Relaxed structures from a DFT study of the ligand transfer F* + Al(CH3)3 → CH3* + AlF(CH3)2, which hands CH3 to a top In atom (originally bonded to 3 O and 3 F) on fluorinated bixbyite In2O3(111), with 3.4 F per nm²

They can include metastable forms and reference structures, such as a clean host or a free molecule. Learned potentials proposed many of the starting structures, and made any amorphous part.

A slab (AlC3F12H9In48O66), relaxed in r2SCAN+rVV10 with the first 43 atoms held:
139
Lattice="14.3236 0 0 -7.1618 12.4046 0 0 0 25" pbc="T T F"
F 4.151 0.143 6.001
F 12.12 3.526 6
F 5.206 8.733 6
F -0.077 6.39 6.285
F 1.662 9.144 6.285
F -1.592 9.274 6.285
O 3.451 6.006 6.653
O -3.689 6.41 6.653
O 0.23 12.391 6.653
O 8.844 3.03 6.839
O 5.36 3.228 6.839
O 7.274 6.145 6.839
O 10.521 0.148 6.889
O 2.026 3.216 6.889
O 8.93 9.039 6.889
In -1.907 5.341 7.19
In 3.485 8.084 7.189
In -1.586 11.382 7.19
In 3.672 1.929 7.34
In 7.034 1.99 7.258
In 10.812 2.217 7.339
In 9.079 5.097 7.258
In 5.366 5.315 7.258
In 6.993 8.256 7.339
In -0.003 8.269 7.433
In 1.715 5.209 7.535
In -3.512 8.311 7.536
In 1.789 11.287 7.535
In 0.351 2.24 7.654
In -5.401 10.977 7.654
In 5.042 11.591 7.654
O 1.878 0.639 7.798
O 12.827 1.309 7.797
O 6.772 10.455 7.797
O -0.246 4.362 8.107
O 3.502 10.012 8.106
O -3.265 10.432 8.107
O 5.278 0.785 8.201
O 11.001 4.179 8.202
O 5.2 7.438 8.201
O -1.668 7.31 8.318
O 1.661 7.307 8.317
O -0.001 10.191 8.318
O 7.28 2.253 9.341
O 5.423 4.937 9.337
O 8.704 5.201 9.323
O 10.535 1.84 9.529
O 7.459 8.213 9.526
O 3.474 2.353 9.565
O 1.94 4.873 9.728
O -3.898 8.283 9.707
O 1.959 11.65 9.704
O 0.294 2.026 9.83
O -5.556 11.126 9.824
O 5.263 11.65 9.823
In 2.055 0.855 10.126
In 12.534 1.353 10.14
In 6.882 10.182 10.131
In 5.402 1.299 10.213
In 10.478 4.041 10.204
In 5.593 7.068 10.191
In -0.018 4.158 10.323
In -3.57 10.319 10.305
In 3.574 10.342 10.298
In 7.136 4.141 10.37
In 8.739 1.207 10.463
In 3.802 4.225 10.545
In 1.776 6.915 10.488
In 8.914 6.976 10.455
In -2.041 7.378 10.489
In 0.267 10.491 10.468
O -0.282 6.25 10.848
O 1.897 9.026 10.775
O -1.599 9.529 10.79
O -1.944 3.383 10.911
O 5.188 9.043 10.916
O -3.264 12.362 10.918
O 6.86 0.053 11.128
O 10.831 5.924 11.103
O 3.802 6.419 11.107
O 5.53 3.072 11.406
O 8.86 3.328 11.379
O 7.006 6.038 11.378
O 1.651 0.918 12.263
O 12.633 0.941 12.276
O 7.188 10.471 12.268
O 9.096 0.855 12.467
O 0.245 3.907 12.487
O 9.045 7.472 12.46
O -3.877 10.199 12.507
O 3.621 10.691 12.475
O 3.263 4.189 12.654
O 1.596 6.947 12.788
O -1.868 7.606 12.804
O 0.378 10.202 12.817
In 2.122 9.106 12.95
In -1.758 9.66 12.981
In -1.719 3.048 13.077
In -0.294 6.041 13.124
In 5.402 9.453 13.074
In -3.652 12.313 13.08
In 7.139 12.377 13.139
In 7.319 0.004 13.322
In 3.659 6.192 13.264
In 10.666 6.326 13.301
In 10.823 0.186 13.423
In 1.843 2.808 13.358
In 8.765 9.288 13.447
In 8.952 2.955 13.461
In 5.233 3.174 13.494
In 7.332 6.298 13.454
O -2.044 5.02 13.706
O 3.842 8.228 13.731
O -1.773 11.599 13.754
O 3.659 1.82 13.945
O 7.038 2.117 13.88
O 8.98 5.045 13.876
O 5.521 5.252 13.865
O 10.881 2.242 13.998
O 6.939 8.316 13.995
F 0.01 1.799 14.29
F -5.554 11.401 14.305
F 5.496 11.463 14.301
F -4.114 8.135 14.633
F 1.947 11.89 14.623
H 0.037 7.848 14.833
F 1.362 4.153 14.975
C -0.128 6.975 15.479
H -1.204 6.82 15.586
H 3.831 5.602 15.771
H 3.207 7.261 15.788
Al 1.197 5.508 16.111
C 3.033 6.25 16.168
H 0.17 7.392 16.459
H 3.294 6.307 17.233
H -0.595 4.365 17.555
C 0.412 4.756 17.731
H 1.008 3.924 18.119
H 0.328 5.487 18.541

A slab (AlC3F12H9In48O66), relaxed in r2SCAN+rVV10 with the first 43 atoms held:
139
Lattice="14.3236 0 0 -7.1618 12.4046 0 0 0 25" pbc="T T F"
F 4.151 0.143 6.001
F 12.12 3.526 6
F 5.206 8.733 6
F -0.077 6.39 6.285
F 1.662 9.144 6.285
F -1.592 9.274 6.285
O 3.451 6.006 6.653
O -3.689 6.41 6.653
O 0.23 12.391 6.653
O 8.844 3.03 6.839
O 5.36 3.228 6.839
O 7.274 6.145 6.839
O 10.521 0.148 6.889
O 2.026 3.216 6.889
O 8.93 9.039 6.889
In -1.907 5.341 7.19
In 3.485 8.084 7.189
In -1.586 11.382 7.19
In 3.672 1.929 7.34
In 7.034 1.99 7.258
In 10.812 2.217 7.339
In 9.079 5.097 7.258
In 5.366 5.315 7.258
In 6.993 8.256 7.339
In -0.003 8.269 7.433
In 1.715 5.209 7.535
In -3.512 8.311 7.536
In 1.789 11.287 7.535
In 0.351 2.24 7.654
In -5.401 10.977 7.654
In 5.042 11.591 7.654
O 1.878 0.639 7.798
O 12.827 1.309 7.797
O 6.772 10.455 7.797
O -0.246 4.362 8.107
O 3.502 10.012 8.106
O -3.265 10.432 8.107
O 5.278 0.785 8.201
O 11.001 4.179 8.202
O 5.2 7.438 8.201
O -1.668 7.31 8.318
O 1.661 7.307 8.317
O -0.001 10.191 8.318
O 7.311 2.263 9.323
O 5.47 4.97 9.341
O 8.722 5.236 9.337
O 10.542 1.835 9.526
O 3.485 2.358 9.529
O 7.46 8.216 9.565
O 1.944 4.88 9.704
O -3.915 8.285 9.728
O 1.957 11.635 9.706
O 0.293 2.018 9.823
O -5.558 11.134 9.83
O 5.249 11.649 9.824
In 2.063 0.87 10.14
In 12.535 1.35 10.131
In 6.871 10.194 10.126
In 5.419 1.306 10.204
In 10.483 4.024 10.192
In 5.582 7.073 10.212
In 0.004 4.136 10.299
In -3.555 10.338 10.323
In 3.557 10.333 10.305
In 7.177 4.151 10.37
In 8.743 1.193 10.455
In 3.834 4.229 10.463
In 1.787 6.924 10.468
In 8.917 6.996 10.545
In -2.065 7.405 10.489
In 0.245 10.48 10.489
O -0.297 6.245 10.774
O 1.886 9.021 10.791
O -1.611 9.52 10.849
O -1.927 3.387 10.916
O 5.173 9.047 10.919
O -3.263 12.393 10.911
O 6.873 0.059 11.104
O 10.817 5.899 11.108
O 3.774 6.434 11.128
O 5.611 3.064 11.379
O 8.885 3.315 11.378
O 7.054 6.076 11.406
O 12.633 0.94 12.268
O 1.657 0.991 12.276
O 7.128 10.513 12.263
O 9.108 0.832 12.46
O 0.282 3.92 12.476
O 3.35 4.096 12.465
O -3.903 10.235 12.488
O 3.606 10.66 12.507
O 9.154 7.481 12.653
O 1.481 6.972 12.818
O -1.948 7.545 12.789
O 0.356 10.216 12.804
In -0.341 6.011 12.95
In 2.08 9.093 12.981
In -0.015 0.03 13.14
In -1.68 2.997 13.075
In 5.324 9.407 13.078
In -1.787 9.635 13.124
In -3.666 12.365 13.077
In 7.304 0.001 13.302
In 3.502 6.06 13.323
In 10.691 6.138 13.265
In 10.819 0.166 13.448
In 1.909 2.936 13.424
In 8.668 9.401 13.357
In 8.947 2.903 13.454
In 5.242 3.171 13.461
In 7.291 6.283 13.494
O -1.961 4.96 13.73
O -1.795 11.661 13.706
O 3.767 8.137 13.754
O 7.038 2.102 13.876
O 8.947 4.994 13.866
O 5.473 5.247 13.88
O 6.905 8.322 13.942
O 3.66 1.858 13.997
O 10.89 2.234 13.995
F 0.014 1.911 14.302
F -5.611 11.494 14.29
F 5.486 11.51 14.306
F 2.162 4.767 14.623
F 1.937 11.897 14.634
H -0.386 8.461 14.831
F -4.256 9.14 14.976
C -1.066 9.027 15.482
H -0.672 10.039 15.6
H -2.48 5.988 15.776
H 10.093 6.269 15.782
Al -2.999 8.604 16.11
C -3.267 6.641 16.165
H -0.852 8.55 16.457
H -3.329 6.389 17.232
H -3.134 10.725 17.556
C -3.261 9.653 17.734
H -4.268 9.519 18.14
H -2.563 9.383 18.532

A slab (AlC3F12H9In48O66), relaxed in r2SCAN+rVV10 with the first 43 atoms held:
139
Lattice="14.3236 0 0 -7.1618 12.4046 0 0 0 25" pbc="T T F"
F 4.151 0.143 6.001
F 12.12 3.526 6
F 5.206 8.733 6
F -0.077 6.39 6.285
F 1.662 9.144 6.285
F -1.592 9.274 6.285
O 3.451 6.006 6.653
O -3.689 6.41 6.653
O 0.23 12.391 6.653
O 8.844 3.03 6.839
O 5.36 3.228 6.839
O 7.274 6.145 6.839
O 10.521 0.148 6.889
O 2.026 3.216 6.889
O 8.93 9.039 6.889
In -1.907 5.341 7.19
In 3.485 8.084 7.189
In -1.586 11.382 7.19
In 3.672 1.929 7.34
In 7.034 1.99 7.258
In 10.812 2.217 7.339
In 9.079 5.097 7.258
In 5.366 5.315 7.258
In 6.993 8.256 7.339
In -0.003 8.269 7.433
In 1.715 5.209 7.535
In -3.512 8.311 7.536
In 1.789 11.287 7.535
In 0.351 2.24 7.654
In -5.401 10.977 7.654
In 5.042 11.591 7.654
O 1.878 0.639 7.798
O 12.827 1.309 7.797
O 6.772 10.455 7.797
O -0.246 4.362 8.107
O 3.502 10.012 8.106
O -3.265 10.432 8.107
O 5.278 0.785 8.201
O 11.001 4.179 8.202
O 5.2 7.438 8.201
O -1.668 7.31 8.318
O 1.661 7.307 8.317
O -0.001 10.191 8.318
O 7.311 2.263 9.323
O 5.469 4.97 9.341
O 8.722 5.236 9.337
O 10.542 1.835 9.526
O 3.484 2.358 9.53
O 7.459 8.216 9.565
O 1.944 4.88 9.704
O -3.915 8.285 9.728
O 1.957 11.635 9.706
O 0.292 2.018 9.823
O -5.558 11.133 9.83
O 5.248 11.649 9.824
In 2.063 0.87 10.139
In 12.535 1.35 10.131
In 6.871 10.194 10.126
In 5.419 1.306 10.204
In 10.482 4.023 10.191
In 5.582 7.073 10.212
In 0.004 4.136 10.299
In -3.555 10.338 10.324
In 3.557 10.333 10.305
In 7.176 4.151 10.37
In 8.743 1.193 10.454
In 3.833 4.229 10.464
In 1.787 6.925 10.468
In 8.916 6.996 10.544
In -2.064 7.406 10.489
In 0.245 10.479 10.489
O -0.297 6.245 10.775
O 1.886 9.021 10.791
O -1.611 9.52 10.849
O -1.928 3.388 10.916
O 5.172 9.046 10.918
O -3.264 12.393 10.911
O 6.873 0.059 11.103
O 10.818 5.899 11.106
O 3.774 6.433 11.128
O 5.61 3.064 11.379
O 8.884 3.315 11.379
O 7.054 6.075 11.406
O 12.633 0.941 12.268
O 1.656 0.99 12.276
O 7.127 10.513 12.263
O 9.108 0.833 12.459
O 0.282 3.92 12.475
O 3.35 4.096 12.468
O -3.904 10.235 12.489
O 3.607 10.66 12.507
O 9.154 7.48 12.652
O 1.482 6.973 12.815
O -1.947 7.546 12.79
O 0.356 10.215 12.805
In -0.339 6.01 12.951
In 2.08 9.094 12.981
In -0.016 0.031 13.14
In -1.68 2.998 13.074
In 5.324 9.406 13.078
In -1.788 9.636 13.127
In -3.667 12.366 13.077
In 7.305 0.002 13.3
In 3.501 6.06 13.323
In 10.692 6.136 13.26
In 10.82 0.166 13.448
In 1.907 2.935 13.423
In 8.668 9.4 13.356
In 8.947 2.903 13.454
In 5.241 3.17 13.461
In 7.291 6.282 13.494
O -1.96 4.961 13.733
O -1.795 11.664 13.703
O 3.766 8.137 13.755
O 7.038 2.103 13.876
O 8.948 4.994 13.865
O 5.472 5.247 13.88
O 6.904 8.322 13.943
O 3.658 1.858 14.001
O 10.89 2.234 13.995
F 0.016 1.911 14.302
F -5.611 11.493 14.29
F 5.486 11.513 14.307
F 2.155 4.773 14.622
F 1.937 11.897 14.633
H -0.393 8.46 14.841
F -4.26 9.133 14.975
C -1.072 9.038 15.483
H -0.678 10.053 15.585
H -2.476 6 15.799
H 10.098 6.286 15.779
Al -3.002 8.614 16.117
C -3.267 6.652 16.182
H -0.856 8.581 16.466
H -3.349 6.391 17.246
H -3.128 10.753 17.534
C -3.272 9.685 17.725
H -4.287 9.57 18.118
H -2.588 9.415 18.536

A slab (CF11H3In48O66), relaxed in r2SCAN+rVV10 with the first 43 atoms held:
129
Lattice="14.3236 0 0 -7.1618 12.4046 0 0 0 25" pbc="T T F"
F 4.151 0.143 6.001
F 12.12 3.526 6
F 5.206 8.733 6
F -0.077 6.39 6.285
F 1.662 9.144 6.285
F -1.592 9.274 6.285
O 3.451 6.006 6.653
O -3.689 6.41 6.653
O 0.23 12.391 6.653
O 8.844 3.03 6.839
O 5.36 3.228 6.839
O 7.274 6.145 6.839
O 10.521 0.148 6.889
O 2.026 3.216 6.889
O 8.93 9.039 6.889
In -1.907 5.341 7.19
In 3.485 8.084 7.189
In -1.586 11.382 7.19
In 3.672 1.929 7.34
In 7.034 1.99 7.258
In 10.812 2.217 7.339
In 9.079 5.097 7.258
In 5.366 5.315 7.258
In 6.993 8.256 7.339
In -0.003 8.269 7.433
In 1.715 5.209 7.535
In -3.512 8.311 7.536
In 1.789 11.287 7.535
In 0.351 2.24 7.654
In -5.401 10.977 7.654
In 5.042 11.591 7.654
O 1.878 0.639 7.798
O 12.827 1.309 7.797
O 6.772 10.455 7.797
O -0.246 4.362 8.107
O 3.502 10.012 8.106
O -3.265 10.432 8.107
O 5.278 0.785 8.201
O 11.001 4.179 8.202
O 5.2 7.438 8.201
O -1.668 7.31 8.318
O 1.661 7.307 8.317
O -0.001 10.191 8.318
O 7.313 2.249 9.329
O 5.459 4.956 9.325
O 8.715 5.22 9.327
O 10.551 1.847 9.541
O 3.477 2.341 9.536
O 7.441 8.245 9.548
O 1.93 4.866 9.715
O -3.909 8.28 9.697
O 1.967 11.643 9.703
O 0.286 2.019 9.838
O -5.559 11.139 9.838
O 5.259 11.649 9.834
In 2.056 0.865 10.17
In 5.416 1.285 10.21
In 12.533 1.338 10.166
In 10.474 4.061 10.195
In 5.569 7.092 10.214
In 6.889 10.217 10.205
In 0.004 4.12 10.312
In -3.57 10.327 10.301
In 3.571 10.329 10.307
In 7.16 4.139 10.368
In 3.838 4.224 10.439
In 8.753 1.201 10.464
In 1.776 6.914 10.469
In 8.891 6.996 10.462
In -2.062 7.383 10.472
In 0.272 10.485 10.468
O -0.299 6.208 10.81
O 1.882 9.01 10.777
O -1.592 9.511 10.773
O -1.936 3.413 10.898
O -3.262 12.37 10.931
O 5.203 9.063 10.963
O 6.871 0.041 11.123
O 10.83 5.934 11.132
O 3.761 6.443 11.111
O 5.604 3.044 11.376
O 8.884 3.334 11.384
O 6.991 6.039 11.377
O 1.667 0.99 12.309
O 12.619 0.982 12.324
O 3.351 4.113 12.434
O 7.152 10.591 12.378
O 9.099 0.858 12.469
O 9.012 7.501 12.461
O -3.864 10.177 12.463
O 3.566 10.664 12.472
O 0.206 3.826 12.602
O 1.482 6.946 12.83
O -1.863 7.613 12.825
O 0.365 10.201 12.816
In 12.481 3.085 13.024
In -0.359 6.008 12.991
In 2.096 9.08 12.962
In -1.767 9.679 12.96
In 5.343 9.453 13.133
In -3.67 12.327 13.104
In 7.315 0.005 13.321
In -0.011 0.074 13.348
In 3.514 6.068 13.312
In 10.627 6.368 13.322
In 10.804 0.17 13.442
In 1.966 2.923 13.374
In 8.747 9.325 13.439
In 8.927 2.97 13.468
In 5.26 3.18 13.457
In 7.272 6.314 13.455
O -2.052 5.055 13.745
O 3.78 8.141 13.747
O -1.783 11.613 13.748
O 7.043 2.114 13.891
O 8.945 5.07 13.871
O 5.464 5.251 13.873
O 3.7 1.849 13.987
O 10.842 2.259 14.034
O 6.915 8.332 13.993
F -5.326 11.319 14.359
F 5.284 11.383 14.367
F 2.195 4.717 14.623
F -4.13 8.136 14.632
F 1.913 11.91 14.638
C 0.121 1.376 15.119
H -0.388 2.348 15.126
H 1.159 1.527 15.444
H -0.348 0.793 15.915
